Relaxed crystal structures

Ti6PbBi (Pm-3), relaxed in r2SCAN:
{"group": "Pm-3", "cell": {"a": 5.316}, "sites": [["Bi", "1a", 0, 0, 0], ["Pb", "1b", 0.5, 0.5, 0.5], ["Ti", "6f", 0.2526, 0, 0.5]]}
